Relaxed structures: LaCu4In

In LaCu4In, every Cu atom was replaced by Li, Zn or Ag. Each began in the structure of LaCu4In, and the atoms and the lattice relaxed within its symmetry.

LaCu4In (Cmmm), relaxed in SOGGA (VASP):
{"group": "Cmmm", "cell": {"a": 5.121, "b": 9.332, "c": 4.215}, "sites": [["Cu", "4f", 0.25, 0.25, 0.5], ["Cu", "4i", 0, 0.3122, 0], ["In", "2c", 0, 0.5, 0.5], ["La", "2a", 0, 0, 0]]}

LaCu4In (Cmmm), relaxed in r2SCAN+SOC (our DFT code):
{"group": "Cmmm", "cell": {"a": 5.192, "b": 9.445, "c": 4.255}, "sites": [["Cu", "4f", 0.25, 0.25, 0.5], ["Cu", "4i", 0, 0.3116, 0], ["In", "2c", 0, 0.5, 0.5], ["La", "2a", 0, 0, 0]]}

LaCu4In (Cmmm), relaxed in HSE06 (our DFT code):
{"group": "Cmmm", "cell": {"a": 5.238, "b": 9.465, "c": 4.349}, "sites": [["Cu", "4f", 0.25, 0.25, 0.5], ["Cu", "4i", 0, 0.3167, 0], ["In", "2c", 0, 0.5, 0.5], ["La", "2a", 0, 0, 0]]}

LaCu4In (Cmmm), relaxed in HSE03 (our DFT code):
{"group": "Cmmm", "cell": {"a": 5.245, "b": 9.491, "c": 4.339}, "sites": [["Cu", "4f", 0.25, 0.25, 0.5], ["Cu", "4i", 0, 0.3162, 0], ["In", "2c", 0, 0.5, 0.5], ["La", "2a", 0, 0, 0]]}

LaLi4In (Cmmm), relaxed in PBEsol (our DFT code):
{"group": "Cmmm", "cell": {"a": 5.48, "b": 10.283, "c": 4.642}, "sites": [["In", "2c", 0, 0.5, 0.5], ["La", "2a", 0, 0, 0], ["Li", "4f", 0.25, 0.25, 0.5], ["Li", "4i", 0, 0.3406, 0]]}

LaLi4In (Cmmm), relaxed in SOGGA (VASP):
{"group": "Cmmm", "cell": {"a": 5.454, "b": 10.298, "c": 4.621}, "sites": [["In", "2c", 0, 0.5, 0.5], ["La", "2a", 0, 0, 0], ["Li", "4f", 0.25, 0.25, 0.5], ["Li", "4i", 0, 0.3397, 0]]}

LaLi4In (Cmmm), relaxed in r2SCAN+SOC (our DFT code):
{"group": "Cmmm", "cell": {"a": 5.541, "b": 10.442, "c": 4.707}, "sites": [["In", "2c", 0, 0.5, 0.5], ["La", "2a", 0, 0, 0], ["Li", "4f", 0.25, 0.25, 0.5], ["Li", "4i", 0, 0.3427, 0]]}

LaLi4In (Cmmm), relaxed in HSE06 (our DFT code):
{"group": "Cmmm", "cell": {"a": 5.514, "b": 10.477, "c": 4.692}, "sites": [["In", "2c", 0, 0.5, 0.5], ["La", "2a", 0, 0, 0], ["Li", "4f", 0.25, 0.25, 0.5], ["Li", "4i", 0, 0.3417, 0]]}

LaLi4In (Cmmm), relaxed in HSE03 (our DFT code):
{"group": "Cmmm", "cell": {"a": 5.533, "b": 10.475, "c": 4.686}, "sites": [["In", "2c", 0, 0.5, 0.5], ["La", "2a", 0, 0, 0], ["Li", "4f", 0.25, 0.25, 0.5], ["Li", "4i", 0, 0.341, 0]]}

LaZn4In (Cmmm), relaxed in PBEsol (our DFT code):
{"group": "Cmmm", "cell": {"a": 5.306, "b": 10.062, "c": 4.247}, "sites": [["In", "2c", 0, 0.5, 0.5], ["La", "2a", 0, 0, 0], ["Zn", "4f", 0.25, 0.25, 0.5], ["Zn", "4i", 0, 0.3095, 0]]}

LaZn4In (Cmmm), relaxed in SOGGA (VASP):
{"group": "Cmmm", "cell": {"a": 5.292, "b": 9.992, "c": 4.242}, "sites": [["In", "2c", 0, 0.5, 0.5], ["La", "2a", 0, 0, 0], ["Zn", "4f", 0.25, 0.25, 0.5], ["Zn", "4i", 0, 0.3102, 0]]}

LaZn4In (Cmmm), relaxed in r2SCAN+SOC (our DFT code):
{"group": "Cmmm", "cell": {"a": 5.373, "b": 10.157, "c": 4.267}, "sites": [["In", "2c", 0, 0.5, 0.5], ["La", "2a", 0, 0, 0], ["Zn", "4f", 0.25, 0.25, 0.5], ["Zn", "4i", 0, 0.3091, 0]]}

LaZn4In (Cmmm), relaxed in HSE06 (our DFT code):
{"group": "Cmmm", "cell": {"a": 5.415, "b": 10.198, "c": 4.327}, "sites": [["In", "2c", 0, 0.5, 0.5], ["La", "2a", 0, 0, 0], ["Zn", "4f", 0.25, 0.25, 0.5], ["Zn", "4i", 0, 0.3106, 0]]}

LaZn4In (Cmmm), relaxed in HSE03 (our DFT code):
{"group": "Cmmm", "cell": {"a": 5.414, "b": 10.22, "c": 4.334}, "sites": [["In", "2c", 0, 0.5, 0.5], ["La", "2a", 0, 0, 0], ["Zn", "4f", 0.25, 0.25, 0.5], ["Zn", "4i", 0, 0.3105, 0]]}

LaAg4In (Cmmm), relaxed in PBEsol (our DFT code):
{"group": "Cmmm", "cell": {"a": 5.587, "b": 9.731, "c": 4.674}, "sites": [["Ag", "4f", 0.25, 0.25, 0.5], ["Ag", "4i", 0, 0.329, 0], ["In", "2c", 0, 0.5, 0.5], ["La", "2a", 0, 0, 0]]}

LaAg4In (Cmmm), relaxed in SOGGA (VASP):
{"group": "Cmmm", "cell": {"a": 5.559, "b": 9.688, "c": 4.652}, "sites": [["Ag", "4f", 0.25, 0.25, 0.5], ["Ag", "4i", 0, 0.329, 0], ["In", "2c", 0, 0.5, 0.5], ["La", "2a", 0, 0, 0]]}

LaAg4In (Cmmm), relaxed in r2SCAN+SOC (our DFT code):
{"group": "Cmmm", "cell": {"a": 5.643, "b": 9.867, "c": 4.721}, "sites": [["Ag", "4f", 0.25, 0.25, 0.5], ["Ag", "4i", 0, 0.3289, 0], ["In", "2c", 0, 0.5, 0.5], ["La", "2a", 0, 0, 0]]}

LaAg4In (Cmmm), relaxed in HSE06 (our DFT code):
{"group": "Cmmm", "cell": {"a": 5.676, "b": 9.89, "c": 4.771}, "sites": [["Ag", "4f", 0.25, 0.25, 0.5], ["Ag", "4i", 0, 0.3302, 0], ["In", "2c", 0, 0.5, 0.5], ["La", "2a", 0, 0, 0]]}

LaAg4In (Cmmm), relaxed in HSE03 (our DFT code):
{"group": "Cmmm", "cell": {"a": 5.681, "b": 9.903, "c": 4.771}, "sites": [["Ag", "4f", 0.25, 0.25, 0.5], ["Ag", "4i", 0, 0.3301, 0], ["In", "2c", 0, 0.5, 0.5], ["La", "2a", 0, 0, 0]]}

LaZn4In (Cmmm), held on the lattice of LaCu4In, relaxed in r2SCAN (our DFT code):
{"group": "Cmmm", "cell": {"a": 5.19, "b": 9.448, "c": 4.258}, "sites": [["In", "2c", 0, 0.5, 0.5], ["La", "2a", 0, 0, 0], ["Zn", "4f", 0.25, 0.25, 0.5], ["Zn", "4i", 0, 0.3134, 0]]}

LaZn4In (Cmmm), held on the lattice of LaCu4In, relaxed in PBEsol (our DFT code):
{"group": "Cmmm", "cell": {"a": 5.137, "b": 9.372, "c": 4.221}, "sites": [["In", "2c", 0, 0.5, 0.5], ["La", "2a", 0, 0, 0], ["Zn", "4f", 0.25, 0.25, 0.5], ["Zn", "4i", 0, 0.3135, 0]]}

LaZn4In (Cmmm), held on the lattice of LaCu4In, relaxed in SOGGA (VASP):
{"group": "Cmmm", "cell": {"a": 5.121, "b": 9.332, "c": 4.215}, "sites": [["In", "2c", 0, 0.5, 0.5], ["La", "2a", 0, 0, 0], ["Zn", "4f", 0.25, 0.25, 0.5], ["Zn", "4i", 0, 0.314, 0]]}

LaZn4In (Cmmm), held on the lattice of LaCu4In, relaxed in r2SCAN+SOC (our DFT code):
{"group": "Cmmm", "cell": {"a": 5.192, "b": 9.445, "c": 4.255}, "sites": [["In", "2c", 0, 0.5, 0.5], ["La", "2a", 0, 0, 0], ["Zn", "4f", 0.25, 0.25, 0.5], ["Zn", "4i", 0, 0.3134, 0]]}

LaZn4In (Cmmm), held on the lattice of LaCu4In, relaxed in HSE06 (our DFT code):
{"group": "Cmmm", "cell": {"a": 5.238, "b": 9.465, "c": 4.349}, "sites": [["In", "2c", 0, 0.5, 0.5], ["La", "2a", 0, 0, 0], ["Zn", "4f", 0.25, 0.25, 0.5], ["Zn", "4i", 0, 0.3153, 0]]}

LaZn4In (Cmmm), held on the lattice of LaCu4In, relaxed in HSE03 (our DFT code):
{"group": "Cmmm", "cell": {"a": 5.246, "b": 9.491, "c": 4.339}, "sites": [["In", "2c", 0, 0.5, 0.5], ["La", "2a", 0, 0, 0], ["Zn", "4f", 0.25, 0.25, 0.5], ["Zn", "4i", 0, 0.315, 0]]}
